Relaxed point defects in TiCu2Si2 (I4/mmm)

Each is one defect in a periodic cell, named by the atoms that it adds and removes. Nearby atoms may have rearranged, and its site needn't be the most stable one. Unless it was free, the lattice is the bulk crystal's, which may come from another functional.

One interstitial H atom (Cu18HSi18Ti9), relaxed in r2SCAN with the lattice free:
46
Lattice="-5.401 -5.3756 5.2241 -5.4009 5.3756 5.2241 -5.4009 5.3756 -5.2241" pbc="T T T"
Cu -5.417 3.589 -2.628
Cu -7.206 5.374 -2.517
Si -9.015 1.795 -1.119
Si -5.397 1.795 -1.119
Si -9.025 5.374 -1.104
Si -9.015 8.953 -1.119
Ti -7.206 -0.001 0.005
Ti -7.206 3.578 0.009
Ti -3.609 3.585 -0.002
Ti -7.206 7.171 0.009
H -1.805 -0.001 0.853
Si -9.011 1.781 1.114
Si -5.402 1.781 1.114
Si -8.996 5.374 1.13
Si -5.416 5.374 1.13
Si -9.011 8.967 1.114
Cu -7.206 -1.777 2.587
Cu -3.594 -1.787 2.596
Cu -9.01 -0.001 2.62
Cu -5.402 -0.001 2.62
Cu -10.818 1.784 2.596
Cu -7.206 1.775 2.587
Cu -3.594 1.784 2.596
Cu -9.01 3.571 2.606
Cu -5.402 3.571 2.606
Cu -10.799 5.374 2.609
Cu -7.206 5.374 2.634
Cu -9.01 7.177 2.606
Cu -12.607 3.603 2.654
Cu -12.607 7.146 2.654
Si -7.206 -3.549 4.082
Si -10.788 -0.001 4.12
Si -7.206 -0.001 4.108
Si -7.206 3.546 4.082
Si -10.798 3.578 4.105
Ti -5.402 -1.791 5.222
Ti -9.01 1.788 5.222
Ti -5.402 1.788 5.222
Ti -8.983 5.374 5.195
Ti -5.429 5.374 5.195
Si -7.206 -3.508 6.339
Si -7.206 -0.001 6.347
Si -7.206 3.506 6.339
Si -10.803 3.592 6.338
Cu -9.014 -0.001 7.833
Cu -10.803 1.802 7.83
